Relaxed crystal structures

KCr(PO4)F (Pna21), relaxed in r2SCAN+U:
{"group": "Pna2_1", "cell": {"a": 12.74, "b": 6.339, "c": 10.546}, "sites": [["K", "4a", 0.1045, 0.1989, 0], ["K", "4a", 0.1197, 0.7755, 0.2548], ["Cr", "4a", 0.1149, 0.499, 0.5528], ["Cr", "4a", 0.2473, 0.752, 0.8043], ["P", "4a", 0.0003, 0.3286, 0.3028], ["P", "4a", 0.1826, 0.0023, 0.5526], ["O", "4a", 0.0104, 0.5331, 0.6829], ["O", "4a", 0.0144, 0.4838, 0.4143], ["O", "4a", 0.0955, 0.8135, 0.8229], ["O", "4a", 0.0989, 0.1909, 0.2862], ["O", "4a", 0.1121, 0.1927, 0.5792], ["O", "4a", 0.1126, 0.8095, 0.5238], ["O", "4a", 0.2437, 0.5396, 0.9382], ["O", "4a", 0.2438, 0.456, 0.1655], ["F", "4a", 0.2278, 0.5296, 0.6783], ["F", "4a", 0.2276, 0.4779, 0.4252]]}

LiCr(PO4)F (P-1), relaxed in r2SCAN+U:
{"group": "P-1", "cell": {"a": 5.272, "b": 5.121, "c": 7.13, "alpha": 108.28, "beta": 106.96, "gamma": 98.35}, "sites": [["Li", "2i", 0.3837, 0.2292, 0.3052], ["Cr", "1c", 0, 0.5, 0], ["Cr", "1g", 0, 0.5, 0.5], ["P", "2i", 0.3578, 0.1784, 0.7388], ["O", "2i", 0.2141, 0.2459, 0.8979], ["O", "2i", 0.2399, 0.8702, 0.5767], ["O", "2i", 0.3385, 0.8098, 0.1563], ["O", "2i", 0.3372, 0.385, 0.6174], ["F", "2i", 0.0652, 0.3728, 0.2362]]}
